Relaxed structures: I41/amd Sn(101) on R-3m Pt2Te3(0001)

4 cells of Sn(101) on 6 of Pt2Te3(0001), with [10-1] along [10-10]; the film is strained by +4.5% and +3.1% in the plane and −3.5% along its normal. The learned potential PET-MAD placed the film on the substrate, for up to three pairs of terminations. DFT then relaxed up to 6 Å on each side of the interface, with the rest of the substrate held and the rest of the film rigid, and the same atoms of each slab alone.

The interface (Pt24Sn40Te36), relaxed in r2SCAN+rVV10:
100
Lattice="0 6.9519 0 -12.041 0 0 0 0 43.2" pbc="T T F"
Te -8.038 2.313 7.439
Te -4.024 2.313 7.439
Te -0.01 2.313 7.439
Te -10.044 5.789 7.439
Te -6.031 5.789 7.439
Te -2.017 5.789 7.439
Pt -10.044 1.153 8.834
Pt -6.03 1.153 8.834
Pt -2.017 1.153 8.834
Pt -8.037 4.629 8.834
Pt -4.024 4.629 8.834
Pt -0.01 4.629 8.834
Te -10.045 3.472 10.209
Te -6.031 3.472 10.209
Te -2.018 3.472 10.209
Te -8.038 6.948 10.209
Te -4.025 6.948 10.209
Te -0.011 6.948 10.209
Te -8.027 2.317 12.906
Te -4.014 2.317 12.906
Te 0 2.317 12.906
Te -10.034 5.793 12.906
Te -6.021 5.793 12.906
Te -2.007 5.793 12.906
Pt -10.034 1.159 14.111
Pt -6.021 1.159 14.111
Pt -2.007 1.159 14.111
Pt -8.027 4.635 14.111
Pt -4.014 4.635 14.111
Pt 0 4.635 14.111
Pt -8.027 0 15.579
Pt -4.014 0 15.579
Pt 0 0 15.579
Pt -10.034 3.476 15.579
Pt -6.021 3.476 15.579
Pt -2.007 3.476 15.579
Te -8.027 2.317 16.784
Te -4.014 2.317 16.784
Te 0 2.317 16.784
Te -10.034 5.793 16.784
Te -6.021 5.793 16.784
Te -2.007 5.793 16.784
Te -10.013 1.133 19.404
Te -6.026 1.137 19.436
Te -2.022 1.132 19.39
Te -12.035 4.607 19.382
Te -8.013 4.613 19.428
Te -4.034 4.61 19.416
Pt -10.024 3.452 20.773
Pt -6.022 3.458 20.817
Pt -2.016 3.453 20.759
Pt -12.037 6.931 20.754
Pt -8.024 6.93 20.809
Pt -4.021 6.927 20.789
Te -12.04 2.299 22.14
Te -2.008 5.765 22.145
Te -8.041 2.307 22.213
Te -4.005 2.287 22.182
Te -10.036 5.758 22.161
Te -6.013 5.796 22.232
Sn -5.755 0.908 24.942
Sn -11.761 0.91 25.044
Sn -8.749 4.386 24.97
Sn -2.76 4.392 25.019
Sn -11.774 3.998 25.245
Sn -8.747 0.46 25.304
Sn -2.744 0.499 25.276
Sn -5.759 3.92 25.311
Sn -2.742 2.539 27.627
Sn -8.765 2.569 27.602
Sn -11.772 5.993 27.637
Sn -5.752 6.065 27.582
Sn -11.768 2.211 27.958
Sn -5.758 2.238 27.963
Sn -8.75 5.701 27.966
Sn -2.754 5.693 27.964
Sn -8.764 0.868 30.261
Sn -2.743 0.868 30.261
Sn -11.774 4.344 30.261
Sn -5.754 4.344 30.261
Sn -11.775 0.469 30.841
Sn -5.755 0.469 30.841
Sn -8.765 3.945 30.841
Sn -2.745 3.945 30.841
Sn -11.775 2.628 33.056
Sn -5.755 2.628 33.056
Sn -8.765 6.104 33.056
Sn -2.744 6.104 33.056
Sn -8.764 2.29 33.481
Sn -2.743 2.29 33.481
Sn -11.774 5.766 33.481
Sn -5.754 5.766 33.481
Sn -11.768 0.997 35.665
Sn -5.747 0.997 35.665
Sn -8.758 4.473 35.665
Sn -2.737 4.473 35.665
Sn -8.76 0.492 35.964
Sn -2.739 0.492 35.964
Sn -11.77 3.968 35.964
Sn -5.749 3.968 35.964

The strained slab of I41/amd Sn(101) alone (Sn40), relaxed in r2SCAN+rVV10:
40
Lattice="0 6.9519 0 -12.041 0 0 0 0 24" pbc="T T F"
Sn -11.778 0.996 6.499
Sn -5.757 0.996 6.498
Sn -8.768 4.472 6.498
Sn -2.747 4.472 6.498
Sn -8.768 0.511 6.699
Sn -2.747 0.511 6.699
Sn -11.778 3.987 6.7
Sn -5.757 3.987 6.699
Sn -8.768 2.608 9.018
Sn -2.748 2.608 9.018
Sn -11.778 6.084 9.018
Sn -5.758 6.084 9.018
Sn -11.778 2.293 9.395
Sn -5.758 2.293 9.395
Sn -8.768 5.769 9.395
Sn -2.747 5.769 9.395
Sn -8.772 0.967 11.703
Sn -2.751 0.967 11.703
Sn -11.782 4.442 11.703
Sn -5.762 4.442 11.703
Sn -11.784 0.568 12.283
Sn -5.763 0.568 12.283
Sn -8.773 4.044 12.283
Sn -2.753 4.044 12.283
Sn -11.783 2.726 14.498
Sn -5.763 2.726 14.498
Sn -8.773 6.202 14.498
Sn -2.752 6.202 14.498
Sn -8.772 2.388 14.922
Sn -2.751 2.388 14.922
Sn -11.782 5.864 14.922
Sn -5.762 5.864 14.922
Sn -11.776 1.096 17.107
Sn -5.755 1.096 17.107
Sn -8.766 4.572 17.107
Sn -2.745 4.572 17.107
Sn -8.768 0.591 17.406
Sn -2.747 0.591 17.406
Sn -11.778 4.067 17.406
Sn -5.757 4.067 17.406
